Relaxed structures: P63/mmc Co(0001) on Pa-3 PdAs2(111)

12 cells of Co(0001) on 1 of PdAs2(111), with [01-10] along [10-1]; the film is strained by −0.5% and −0.5% in the plane and +0.6% along its normal. The learned potential PET-MAD placed the film on the substrate, for up to three pairs of terminations. DFT then relaxed up to 6 Å on each side of the interface, with the rest of the substrate held and the rest of the film rigid, and the same atoms of each slab alone.

The interface (32 As, 72 Co and 16 Pd atoms), relaxed in r2SCAN+rVV10:
120
Lattice="8.4995 0 0 -4.2497 7.3608 0 0 0 38.4" pbc="T T F"
As 4.25 2.45 6.898
As 2.139 0.982 7.322
As 6.575 1.349 7.32
As 4.037 5.025 7.325
Pd 0.005 0.003 8.335
Pd 2.243 3.59 8.347
Pd 6.234 3.623 8.345
Pd 4.275 0.147 8.351
As -0.001 4.905 8.679
As 6.374 0.096 9.631
As 1.146 1.802 9.632
As 5.235 5.468 9.628
As 3.124 0.646 10.467
As 6.382 2.385 10.466
As 3.246 4.333 10.464
As 0.001 4.908 11.143
Pd -0.009 2.468 11.808
Pd 4.251 2.454 11.791
Pd -2.107 6.137 11.804
Pd 2.119 6.118 11.805
As 0 0 12.325
As 5.238 0.571 13.132
As 2.125 2.539 13.132
As 5.386 4.251 13.132
As -1.136 3.11 13.939
As 2.125 4.822 13.939
As -0.989 6.79 13.939
As 0 0 14.746
Pd 2.117 1.235 15.262
Pd 6.37 1.223 15.269
Pd 0.001 4.907 15.273
Pd 4.257 4.908 15.267
As 4.245 2.456 15.726
As 1.068 3.099 16.617
As -2.102 4.888 16.617
As 1.023 6.749 16.613
As -0.916 1.907 17.338
As 3.043 5.608 17.342
As -2.133 7.201 17.335
As 4.245 2.447 18.146
Pd 0.001 0 18.669
Pd 4.162 0.015 18.771
Pd 6.401 3.591 18.76
Pd 2.179 3.743 18.779
As -0.009 4.906 19.474
As 6.345 0.954 19.646
As 4.495 5.024 19.642
As 1.89 1.381 19.655
Co 2.834 0.026 21.444
Co 7.05 2.446 21.438
Co 0.719 3.674 21.422
Co -1.441 4.895 21.422
Co 2.849 4.893 21.445
Co 0.697 6.153 21.427
Co 4.913 1.209 21.528
Co 2.829 2.498 21.524
Co 4.985 3.655 21.526
Co 0.651 1.212 21.569
Co -3.535 6.184 21.563
Co 2.868 7.33 21.565
Co 5.666 2.442 23.449
Co 1.405 2.469 23.443
Co -0.704 3.683 23.394
Co -2.825 4.905 23.443
Co 1.406 4.915 23.394
Co -0.721 6.126 23.395
Co 1.402 7.348 23.442
Co 1.431 0.009 23.483
Co 3.522 1.231 23.452
Co 7.766 1.246 23.483
Co 3.545 3.69 23.453
Co 3.533 6.111 23.48
Co 0.702 1.222 25.516
Co 4.954 1.222 25.507
Co 2.823 2.445 25.51
Co 7.074 2.459 25.511
Co 0.696 3.678 25.493
Co 4.947 3.679 25.507
Co -1.422 4.903 25.494
Co 2.817 4.898 25.51
Co 0.699 6.126 25.495
Co 4.95 6.127 25.515
Co -1.417 7.351 25.511
Co 2.824 7.358 25.514
Co 1.411 0.001 27.476
Co 5.661 0.001 27.476
Co 3.536 1.228 27.476
Co 7.785 1.228 27.476
Co 1.411 2.454 27.476
Co 5.661 2.454 27.476
Co -0.714 3.681 27.476
Co 3.536 3.681 27.476
Co 1.411 4.908 27.476
Co 5.661 4.908 27.476
Co -0.714 6.135 27.476
Co 3.536 6.135 27.476
Co 2.827 0.001 29.489
Co 7.077 0.001 29.489
Co 0.703 1.228 29.489
Co 4.952 1.228 29.489
Co 2.827 2.454 29.489
Co 7.077 2.454 29.489
Co 0.703 3.681 29.489
Co 4.952 3.681 29.489
Co -1.422 4.908 29.489
Co 2.828 4.908 29.489
Co 0.703 6.135 29.489
Co 4.952 6.135 29.489
Co 1.411 0.001 31.501
Co 5.661 0.001 31.501
Co 3.536 1.228 31.501
Co 7.785 1.228 31.501
Co 1.411 2.454 31.501
Co 5.661 2.454 31.501
Co -0.714 3.681 31.501
Co 3.536 3.681 31.501
Co 1.411 4.908 31.501
Co 5.661 4.908 31.501
Co -0.714 6.135 31.501
Co 3.536 6.135 31.501

The slab of Pa-3 PdAs2(111) alone (32 As and 16 Pd atoms), relaxed in r2SCAN+rVV10:
48
Lattice="8.4995 0 0 -4.2497 7.3608 0 0 0 26.88" pbc="T T F"
As 4.25 2.45 6.763
As 2.139 0.982 7.187
As 6.575 1.349 7.184
As 4.037 5.025 7.189
Pd 0.005 0.003 8.2
Pd 4.275 0.147 8.216
Pd 2.243 3.59 8.211
Pd 6.234 3.623 8.209
As -0.001 4.905 8.544
As 6.374 0.096 9.495
As 1.146 1.802 9.496
As 5.235 5.468 9.492
As 3.124 0.646 10.331
As 6.382 2.385 10.331
As 3.246 4.333 10.329
As 0.001 4.908 11.008
Pd -0.009 2.468 11.672
Pd 4.251 2.454 11.655
Pd -2.107 6.137 11.668
Pd 2.119 6.118 11.669
As 0 0 12.189
As 5.238 0.571 12.996
As 2.125 2.539 12.996
As 5.386 4.251 12.996
As -1.136 3.11 13.804
As 2.125 4.822 13.804
As -0.989 6.79 13.804
As 0 0 14.611
Pd 2.126 1.251 15.109
Pd -0.002 4.896 15.111
Pd 6.366 1.218 15.169
Pd 4.276 4.898 15.162
As 4.256 2.443 15.74
As 0.915 3 16.47
As -2.07 4.938 16.522
As 1.068 6.713 16.5
As -2.117 7.289 17.172
As 3.057 5.592 17.276
As -1.012 1.8 17.367
As 4.261 2.425 18.194
Pd 2.107 3.67 18.536
Pd -2.103 3.697 18.61
Pd -4.111 7.278 18.593
Pd -0.145 7.314 18.566
As -0.02 4.866 19.204
As 2.088 1.29 19.546
As 3.1 5.487 19.963
As -3.051 5.441 20.12

The strained slab of P63/mmc Co(0001) alone (72 Co atoms), relaxed in r2SCAN+rVV10:
72
Lattice="8.4995 0 0 -4.2497 7.3608 0 0 0 24" pbc="T T F"
Co 0.7 1.225 7.026
Co 4.949 1.225 7.026
Co 2.825 2.451 7.026
Co 7.074 2.451 7.026
Co 0.7 3.678 7.026
Co 4.949 3.678 7.026
Co -1.425 4.905 7.026
Co 2.825 4.905 7.026
Co 0.7 6.132 7.026
Co 4.949 6.132 7.026
Co -1.425 7.359 7.026
Co 2.825 7.359 7.026
Co 1.409 0 8.957
Co 5.659 0 8.957
Co 3.534 1.227 8.957
Co 7.784 1.227 8.957
Co 1.409 2.454 8.957
Co 5.659 2.454 8.957
Co -0.715 3.68 8.957
Co 3.534 3.68 8.957
Co 1.409 4.907 8.957
Co 5.659 4.907 8.957
Co -0.715 6.134 8.957
Co 3.534 6.134 8.957
Co 0.699 1.223 11.029
Co 4.949 1.223 11.029
Co 2.824 2.45 11.029
Co 7.073 2.45 11.029
Co 0.699 3.676 11.029
Co 4.949 3.676 11.029
Co -1.426 4.903 11.029
Co 2.824 4.903 11.029
Co 0.699 6.13 11.029
Co 4.949 6.13 11.029
Co -1.426 7.357 11.029
Co 2.824 7.357 11.029
Co 3.534 1.226 13.006
Co 7.783 1.226 13.006
Co 1.409 2.453 13.006
Co 5.658 2.453 13.006
Co -0.716 3.679 13.006
Co 3.534 3.679 13.006
Co 1.409 4.906 13.006
Co 5.659 4.906 13.006
Co -0.716 6.133 13.006
Co 3.534 6.133 13.006
Co -2.841 7.36 13.006
Co 1.409 7.36 13.006
Co 0.701 1.226 15.019
Co 4.95 1.226 15.019
Co 2.825 2.453 15.019
Co 7.075 2.453 15.019
Co 0.701 3.679 15.019
Co 4.95 3.679 15.019
Co -1.424 4.906 15.019
Co 2.825 4.906 15.019
Co 0.7 6.133 15.019
Co 4.95 6.133 15.019
Co -1.424 7.36 15.019
Co 2.825 7.36 15.019
Co 3.534 1.226 17.032
Co 7.783 1.226 17.032
Co 1.409 2.453 17.032
Co 5.658 2.453 17.032
Co -0.716 3.679 17.032
Co 3.534 3.679 17.032
Co 1.409 4.906 17.032
Co 5.659 4.906 17.032
Co -0.716 6.133 17.032
Co 3.534 6.133 17.032
Co -2.841 7.36 17.032
Co 1.409 7.36 17.032

The interface (32 As, 72 Co and 16 Pd atoms), relaxed in r2SCAN+rVV10:
120
Lattice="8.4995 0 0 -4.2497 7.3608 0 0 0 38.4" pbc="T T F"
As 4.246 7.359 6.911
Pd 2.059 1.185 7.494
Pd 6.438 1.186 7.492
Pd -0.002 4.902 7.537
Pd 4.238 4.981 7.494
As 4.248 2.452 7.768
As -2.129 4.93 8.649
As 1.042 3.054 8.656
As 1.079 6.73 8.653
As -0.935 1.91 9.531
As 3.059 5.601 9.538
As -2.126 7.209 9.533
As 4.249 2.455 10.222
Pd 0 0.001 10.897
Pd 4.259 0.004 10.867
Pd 2.124 3.673 10.866
Pd 6.366 3.685 10.863
As -0.002 4.907 11.396
As 6.375 0.085 12.203
As 1.136 1.797 12.203
As 5.238 5.478 12.203
As 3.113 0.656 13.01
As 6.375 2.368 13.01
As 3.261 4.336 13.01
As 0 4.907 13.817
Pd 0 2.454 14.341
Pd 4.25 2.454 14.341
Pd -2.125 6.134 14.341
Pd 2.125 6.134 14.341
As 0 -0.001 14.832
As 5.207 0.568 15.658
As 2.14 2.584 15.656
As 5.428 4.211 15.658
As -1.122 3.06 16.5
As 2.114 4.844 16.468
As -0.984 6.766 16.464
As -4.192 7.311 17.24
Pd 2.193 1.294 17.724
Pd 4.3 4.858 17.725
Pd 6.351 1.163 17.758
Pd -0.028 4.87 17.879
As 4.345 2.447 18.682
As 1.044 3.087 19.305
As -2.136 4.862 19.337
As 0.998 6.721 19.319
As 2.606 0.005 19.683
As -0.723 1.268 19.709
As 3.048 5.048 19.743
Co 4.22 0.059 21.433
Co 4.217 2.503 21.351
Co 2.081 3.691 21.419
Co 6.329 3.714 21.448
Co 8.475 0.029 21.534
Co 6.314 1.293 21.529
Co -0.033 2.526 21.541
Co -0.044 4.953 21.483
Co 2.061 6.207 21.514
Co 2.076 1.283 21.563
Co 4.253 4.95 21.627
Co -2.199 6.131 21.574
Co 4.887 1.272 23.425
Co 2.816 2.524 23.438
Co 0.682 3.734 23.442
Co 0.651 6.188 23.442
Co 2.793 0.043 23.453
Co 7.034 0.044 23.464
Co 0.661 1.278 23.477
Co 7.044 2.492 23.462
Co 4.936 3.683 23.459
Co -1.455 4.923 23.457
Co 2.781 4.95 23.45
Co 4.917 6.186 23.537
Co 4.216 0.037 25.519
Co 8.456 0.042 25.537
Co 2.087 1.264 25.51
Co 6.328 1.267 25.514
Co -0.046 2.497 25.527
Co 4.207 2.488 25.527
Co 2.082 3.71 25.521
Co 6.333 3.72 25.531
Co -0.034 4.946 25.514
Co 4.208 4.934 25.515
Co -2.152 6.169 25.534
Co 2.087 6.167 25.519
Co 2.795 0.04 27.491
Co 7.045 0.04 27.491
Co 0.67 1.267 27.491
Co 4.92 1.267 27.491
Co 2.795 2.494 27.491
Co 7.045 2.494 27.491
Co 0.67 3.721 27.491
Co 4.92 3.721 27.491
Co -1.455 4.948 27.491
Co 2.795 4.948 27.491
Co 0.67 6.174 27.491
Co 4.92 6.174 27.491
Co 4.212 0.04 29.503
Co 8.461 0.04 29.503
Co 2.087 1.267 29.503
Co 6.337 1.267 29.503
Co -0.038 2.494 29.503
Co 4.212 2.494 29.503
Co 2.087 3.721 29.503
Co 6.337 3.721 29.503
Co -0.038 4.948 29.503
Co 4.212 4.948 29.503
Co -2.163 6.174 29.503
Co 2.087 6.174 29.503
Co 2.795 0.04 31.516
Co 7.045 0.04 31.516
Co 0.67 1.267 31.516
Co 4.92 1.267 31.516
Co 2.795 2.494 31.516
Co 7.045 2.494 31.516
Co 0.67 3.721 31.516
Co 4.92 3.721 31.516
Co -1.455 4.948 31.516
Co 2.795 4.948 31.516
Co 0.67 6.174 31.516
Co 4.92 6.174 31.516

The slab of Pa-3 PdAs2(111) alone (32 As and 16 Pd atoms), relaxed in r2SCAN+rVV10:
48
Lattice="8.4995 0 0 -4.2497 7.3608 0 0 0 26.88" pbc="T T F"
As 4.246 7.359 6.904
Pd 2.059 1.185 7.486
Pd 6.438 1.186 7.484
Pd -0.002 4.902 7.529
Pd 4.238 4.981 7.486
As 4.248 2.452 7.761
As 1.042 3.054 8.648
As -2.129 4.93 8.642
As 1.079 6.73 8.646
As -0.935 1.91 9.523
As 3.059 5.601 9.53
As -2.126 7.209 9.525
As 4.249 2.455 10.215
Pd 0 0.001 10.889
Pd 4.259 0.004 10.86
Pd 2.124 3.673 10.858
Pd 6.366 3.685 10.855
As -0.002 4.907 11.388
As 6.375 0.085 12.195
As 1.136 1.797 12.195
As 5.238 5.478 12.195
As 3.113 0.656 13.002
As 6.375 2.368 13.002
As 3.261 4.336 13.002
As 0 4.907 13.809
Pd 0 2.454 14.333
Pd 4.25 2.454 14.333
Pd -2.125 6.134 14.333
Pd 2.125 6.134 14.333
As 4.247 7.358 14.944
As 5.266 0.622 15.686
As 2.157 2.486 15.687
As 5.318 4.253 15.701
As -1.18 3.097 16.407
As 2.162 4.794 16.408
As -0.979 6.826 16.401
As -4.247 7.355 17.405
Pd -0.002 4.906 17.58
Pd 2.225 1.146 17.843
Pd 6.404 1.346 17.856
Pd 4.128 4.857 17.88
As 4.251 2.446 18.691
As 1.008 3.094 18.989
As -2.076 4.931 19.022
As 1.079 6.696 18.98
As -1.302 2.71 19.901
As 2.533 4.869 19.904
As -1.199 7.167 19.877

The interface (32 As, 72 Co and 16 Pd atoms), relaxed in r2SCAN+rVV10:
120
Lattice="8.4995 0 0 -4.2497 7.3608 0 0 0 38.4" pbc="T T F"
As 5.964 0.062 6.858
As 1.323 2.158 6.869
As 5.46 5.129 6.865
As -0.991 1.809 7.776
As 3.175 5.602 7.783
As -2.186 7.305 7.781
As 4.249 2.454 8.22
Pd 4.352 0.031 8.936
Pd 2.1 3.576 8.937
Pd 6.297 3.754 8.936
Pd -4.25 7.36 9.23
As -0.001 4.907 9.482
As 6.338 0.121 10.402
As 1.186 1.809 10.402
As 5.224 5.425 10.404
As 3.174 0.647 11.126
As 6.354 2.423 11.126
As 3.222 4.289 11.127
As 0 4.907 11.965
Pd 0 2.454 12.489
Pd 4.25 2.454 12.489
Pd -2.125 6.134 12.489
Pd 2.125 6.134 12.489
As 0 0 13.014
As 5.238 0.571 13.821
As 2.125 2.539 13.821
As 5.386 4.251 13.821
As -1.151 3.106 14.607
As 2.133 4.805 14.602
As -0.979 6.803 14.604
As -4.249 7.358 15.438
Pd 0 4.905 15.894
Pd 4.238 4.899 15.95
Pd 2.141 1.219 15.952
Pd 6.375 1.241 15.951
As 4.244 2.458 16.607
As 0.962 3.01 17.224
As -2.128 5.022 17.222
As 1.165 6.688 17.219
As -0.997 1.846 18.109
As 3.148 5.583 18.104
As -2.15 7.296 18.111
As 4.246 2.455 19.238
Pd -2.122 3.705 19.305
Pd 2.106 3.683 19.303
Pd 0.025 7.342 19.309
Pd -0.005 0.007 19.394
As -0.002 4.904 19.714
Co 7.063 0.005 21.545
Co 4.973 1.237 21.489
Co -1.382 2.428 21.5
Co 2.831 2.439 21.485
Co 4.944 3.692 21.489
Co 2.841 4.947 21.514
Co 4.964 6.12 21.546
Co -1.453 7.35 21.505
Co 0.722 1.237 21.555
Co 0.745 3.66 21.595
Co -1.454 4.895 21.594
Co 0.713 6.17 21.596
Co 3.548 1.222 23.449
Co 5.67 2.465 23.448
Co 5.665 0.026 23.498
Co -0.704 1.228 23.483
Co 1.436 2.445 23.498
Co -0.706 3.671 23.498
Co 3.533 3.679 23.453
Co 1.422 4.915 23.503
Co 5.647 4.898 23.497
Co -0.716 6.138 23.501
Co 3.537 6.145 23.482
Co -2.836 7.356 23.487
Co 0.701 1.224 25.547
Co 4.953 1.227 25.541
Co 2.832 2.452 25.543
Co 4.956 3.676 25.542
Co -3.541 6.133 25.548
Co 2.831 7.356 25.548
Co 2.831 0.006 25.551
Co 7.076 2.449 25.55
Co 0.707 3.677 25.551
Co -1.421 4.905 25.55
Co 2.837 4.902 25.551
Co 0.707 6.134 25.55
Co 1.417 0.003 27.516
Co 5.667 0.003 27.516
Co -0.708 1.23 27.516
Co 3.542 1.23 27.516
Co 1.417 2.457 27.516
Co 5.667 2.457 27.516
Co -0.708 3.684 27.516
Co 3.542 3.684 27.516
Co -2.833 4.911 27.516
Co 1.417 4.911 27.516
Co -0.708 6.137 27.516
Co 3.542 6.137 27.516
Co 2.833 0.003 29.529
Co 7.083 0.003 29.529
Co 0.709 1.23 29.529
Co 4.958 1.23 29.529
Co -1.416 2.457 29.529
Co 2.834 2.457 29.529
Co 0.709 3.684 29.529
Co 4.958 3.684 29.529
Co -1.416 4.911 29.529
Co 2.833 4.911 29.529
Co -3.541 6.137 29.529
Co 0.709 6.137 29.529
Co 1.417 0.003 31.541
Co 5.667 0.003 31.541
Co -0.708 1.23 31.541
Co 3.542 1.23 31.541
Co 1.417 2.457 31.541
Co 5.667 2.457 31.541
Co -0.708 3.684 31.541
Co 3.542 3.684 31.541
Co -2.833 4.911 31.541
Co 1.417 4.911 31.541
Co -0.708 6.137 31.541
Co 3.542 6.137 31.541

The slab of Pa-3 PdAs2(111) alone (32 As and 16 Pd atoms), relaxed in r2SCAN+rVV10:
48
Lattice="8.4995 0 0 -4.2497 7.3608 0 0 0 26.88" pbc="T T F"
As 5.964 0.062 6.914
As 1.323 2.158 6.924
As 5.46 5.129 6.92
As -0.991 1.809 7.832
As 3.175 5.602 7.838
As -2.186 7.305 7.837
As 4.249 2.454 8.275
Pd 4.352 0.031 8.991
Pd 2.1 3.576 8.992
Pd 6.297 3.754 8.992
Pd -4.25 7.36 9.285
As -0.001 4.907 9.537
As 6.338 0.121 10.457
As 1.186 1.809 10.458
As 5.224 5.425 10.459
As 3.174 0.647 11.182
As 6.354 2.423 11.182
As 3.222 4.289 11.183
As 0 4.907 12.021
Pd 0 2.454 12.545
Pd 4.25 2.454 12.545
Pd -2.125 6.134 12.545
Pd 2.125 6.134 12.545
As 0 0 13.069
As 5.238 0.571 13.876
As 2.125 2.539 13.876
As 5.386 4.251 13.876
As -1.148 3.11 14.668
As 2.135 4.805 14.653
As -0.977 6.804 14.66
As 0.001 0 15.491
Pd 2.138 1.217 16.029
Pd 6.375 1.24 16.028
Pd 0.007 4.912 15.968
Pd 4.25 4.901 16.022
As 4.245 2.453 16.653
As 0.898 3.003 17.333
As -2.095 5.1 17.326
As 1.196 6.642 17.322
As -1.061 1.858 18.233
As 3.167 5.537 18.203
As -2.134 7.347 18.247
As 4.241 2.481 19.088
Pd 2.059 3.729 19.329
Pd -2.082 3.75 19.316
Pd 0.015 7.31 19.33
Pd 4.225 7.359 19.345
As -0.002 4.924 19.946
